Relaxed point defects in Sc3PtSi3 (Pnma)

Each is one defect in a periodic cell, named by the atoms that it adds and removes. Nearby atoms may have rearranged, and its site needn't be the most stable one. Unless it was free, the lattice is the bulk crystal's, which may come from another functional.

One Pt vacancy (Pt11Sc36Si36, net moment 0.4 μB), relaxed in r2SCAN:
83
Lattice="0 0 10.2102 11.692 0 0 0 12.1009 0" pbc="T T T"
Si 2.067 2.912 0.144
Si 2.059 7.059 0.143
Si 2.067 11.206 0.144
Sc 7.022 1.008 0.824
Sc 7.003 5.046 0.822
Sc 7.003 9.072 0.822
Sc 0.287 1.008 1.244
Pt 9.602 3.023 1.158
Pt 9.601 7.059 1.159
Pt 9.602 11.094 1.158
Sc 0.263 5.039 1.259
Sc 0.263 9.079 1.259
Sc 3.532 1.008 1.613
Sc 3.506 5.038 1.615
Sc 3.506 9.08 1.615
Si 5.338 7.059 1.942
Si 5.348 3.032 1.951
Si 5.348 11.086 1.951
Si 1.824 3.035 2.514
Si 1.824 7.059 2.512
Si 1.824 11.083 2.514
Si 7.665 3.033 2.586
Si 7.666 7.059 2.588
Si 7.665 11.085 2.586
Si 11.192 3.026 3.156
Si 11.193 7.059 3.163
Si 11.192 11.092 3.156
Sc 9.348 1.008 3.47
Sc 9.366 5.043 3.486
Sc 9.366 9.075 3.486
Sc 6.086 1.008 3.844
Sc 6.092 5.045 3.851
Pt 3.75 7.059 3.95
Sc 6.092 9.073 3.851
Pt 3.747 3.019 3.962
Pt 3.747 11.099 3.962
Sc 1.188 1.008 4.267
Sc 1.159 5.044 4.296
Sc 1.159 9.074 4.296
Si 7.894 3.026 4.938
Si 7.899 7.059 4.941
Si 7.894 11.092 4.938
Si 3.797 1.008 5.316
Si 3.787 5.039 5.279
Si 3.787 9.079 5.279
Sc 10.521 3.03 5.91
Sc 10.532 7.059 5.925
Sc 10.521 11.088 5.91
Pt 7.929 1.008 6.244
Pt 7.931 5.043 6.265
Pt 7.931 9.075 6.265
Sc 5.591 3.008 6.376
Sc 5.594 7.059 6.37
Sc 5.591 11.11 6.376
Sc 2.324 7.059 6.74
Sc 2.319 3.004 6.753
Sc 2.319 11.114 6.753
Si 0.446 1.008 6.958
Si 0.496 5.042 7.034
Si 0.496 9.076 7.034
Si 4.028 5.043 7.632
Si 4.028 9.074 7.632
Si 3.972 1.008 7.744
Si 9.86 1.008 7.67
Si 9.865 5.042 7.692
Si 9.865 9.076 7.692
Si 6.334 1.008 8.262
Si 6.353 5.046 8.277
Si 6.353 9.072 8.277
Sc 8.169 3.015 8.592
Sc 8.177 7.059 8.598
Sc 8.169 11.103 8.592
Sc 11.435 3.036 8.942
Sc 11.442 7.059 8.944
Sc 11.435 11.081 8.942
Pt 2.085 4.991 9.063
Pt 2.085 9.126 9.063
Sc 4.715 3.045 9.408
Sc 4.693 7.059 9.391
Sc 4.715 11.072 9.408
Si 9.685 1.008 10.035
Si 9.641 5.04 10.047
Si 9.641 9.078 10.047

One Sc vacancy (Pt12Sc35Si36), relaxed in r2SCAN:
83
Lattice="0 0 10.2102 11.692 0 0 0 12.1009 0" pbc="T T T"
Si 2.057 7.059 0.146
Si 2.052 3.018 0.215
Si 2.052 11.1 0.215
Sc 7.005 1.008 0.809
Sc 7.012 5.045 0.815
Sc 7.012 9.072 0.815
Pt 9.599 3.035 1.169
Pt 9.604 7.059 1.158
Pt 9.599 11.083 1.169
Sc 0.253 1.008 1.336
Sc 0.25 5.024 1.266
Sc 0.25 9.094 1.266
Sc 3.528 1.008 1.648
Sc 3.508 5.023 1.623
Sc 3.508 9.094 1.623
Si 5.351 3.033 1.915
Si 5.34 7.059 1.929
Si 5.351 11.085 1.915
Si 1.827 7.059 2.498
Si 1.817 2.949 2.607
Si 7.663 3.03 2.585
Si 7.67 7.059 2.589
Si 7.663 11.088 2.585
Si 1.817 11.168 2.607
Si 11.19 3.017 3.167
Si 11.187 7.059 3.169
Si 11.19 11.101 3.167
Sc 9.334 1.008 3.464
Sc 9.374 5.037 3.493
Sc 9.374 9.081 3.493
Sc 6.079 1.008 3.846
Sc 6.097 5.051 3.843
Sc 6.097 9.067 3.843
Pt 3.814 3.052 3.94
Pt 3.755 7.059 3.943
Pt 3.814 11.066 3.94
Sc 1.164 5.083 4.274
Sc 1.164 9.035 4.274
Si 7.9 3.025 4.937
Si 7.908 7.059 4.947
Si 7.9 11.093 4.937
Si 3.724 1.008 5.202
Si 3.787 5.049 5.273
Si 3.787 9.069 5.273
Sc 10.517 3.016 5.934
Sc 10.534 7.059 5.929
Sc 10.517 11.102 5.934
Pt 7.96 1.008 6.254
Pt 7.935 5.036 6.263
Pt 7.935 9.081 6.263
Sc 5.596 3.021 6.361
Sc 5.596 7.059 6.376
Sc 5.596 11.097 6.361
Sc 2.315 2.99 6.657
Sc 2.321 7.059 6.73
Sc 2.315 11.128 6.657
Si 0.507 5.025 7.025
Si 0.507 9.093 7.025
Si 0.497 1.008 7.11
Si 4.01 1.008 7.563
Si 4.014 5.03 7.627
Si 4.014 9.088 7.627
Si 9.87 1.008 7.72
Si 9.875 5.037 7.688
Si 9.875 9.081 7.688
Si 6.351 1.008 8.274
Si 6.34 5.035 8.279
Si 6.34 9.083 8.279
Sc 8.174 3.025 8.61
Sc 8.171 7.059 8.59
Sc 8.174 11.093 8.61
Sc 11.443 7.059 8.947
Sc 11.464 3.017 8.964
Pt 2.077 5.029 9.044
Pt 2.077 9.089 9.044
Sc 11.464 11.101 8.964
Pt 2.118 1.008 9.067
Sc 4.662 3.001 9.382
Sc 4.692 7.059 9.389
Sc 4.662 11.116 9.382
Si 9.644 5.043 10.044
Si 9.644 9.075 10.044
Si 9.654 1.008 10.07

One Si vacancy (Pt12Sc36Si35, net moment 0.9 μB), relaxed in r2SCAN:
83
Lattice="0 0 10.2102 11.692 0 0 0 12.1009 0" pbc="T T T"
Si 2.08 3.02 0.145
Si 2.08 11.098 0.145
Si 2.06 7.059 0.174
Sc 7.017 1.008 0.813
Sc 7.009 5.036 0.817
Sc 7.009 9.081 0.817
Pt 9.606 3.024 1.162
Pt 9.606 7.059 1.163
Pt 9.606 11.094 1.162
Sc 0.234 1.008 1.279
Sc 0.25 5.05 1.263
Sc 0.25 9.068 1.263
Sc 3.501 1.008 1.592
Sc 3.518 5.036 1.601
Sc 3.518 9.082 1.601
Si 5.34 3.023 1.929
Si 5.339 7.059 1.933
Si 5.34 11.095 1.929
Si 1.827 3.022 2.512
Si 1.832 7.059 2.529
Si 1.827 11.096 2.512
Si 7.664 3.025 2.581
Si 7.665 7.059 2.584
Si 7.664 11.093 2.581
Si 11.194 3.026 3.175
Si 11.199 7.059 3.182
Si 11.194 11.092 3.175
Sc 9.348 1.008 3.489
Sc 9.364 5.042 3.49
Sc 9.364 9.075 3.49
Sc 6.064 1.008 3.843
Sc 6.087 5.036 3.842
Sc 6.087 9.082 3.842
Pt 3.755 3.018 3.936
Pt 3.755 11.1 3.936
Pt 3.761 7.059 3.96
Sc 1.219 1.008 4.292
Sc 1.176 5.03 4.292
Sc 1.176 9.088 4.292
Si 7.909 3.03 4.934
Si 7.898 7.059 4.942
Si 7.909 11.088 4.934
Si 3.804 1.008 5.338
Si 3.794 5.023 5.275
Si 3.794 9.094 5.275
Sc 10.542 3.025 5.92
Sc 10.539 7.059 5.927
Sc 10.542 11.093 5.92
Pt 7.968 1.008 6.243
Pt 7.935 5.042 6.266
Pt 7.935 9.076 6.266
Sc 5.616 2.984 6.354
Sc 5.596 7.059 6.373
Sc 5.616 11.134 6.354
Sc 2.345 7.059 6.734
Sc 2.331 2.963 6.766
Sc 2.331 11.155 6.766
Si 0.513 5.035 7.037
Si 0.513 9.083 7.037
Si 0.498 1.008 7.05
Si 4.032 4.986 7.634
Si 4.032 9.132 7.634
Si 9.878 1.008 7.69
Si 9.87 5.04 7.692
Si 9.87 9.078 7.692
Si 6.33 1.008 8.221
Si 6.349 5.029 8.279
Si 6.349 9.089 8.279
Sc 8.165 3.003 8.59
Sc 8.164 7.059 8.599
Sc 8.165 11.114 8.59
Sc 11.446 7.059 8.949
Sc 11.44 3.037 8.953
Sc 11.44 11.081 8.953
Pt 1.953 1.008 9.087
Pt 2.087 5.052 9.054
Pt 2.087 9.066 9.054
Sc 4.69 2.919 9.367
Sc 4.682 7.059 9.376
Sc 4.69 11.199 9.367
Si 9.655 1.008 10.043
Si 9.64 5.042 10.047
Si 9.64 9.076 10.047
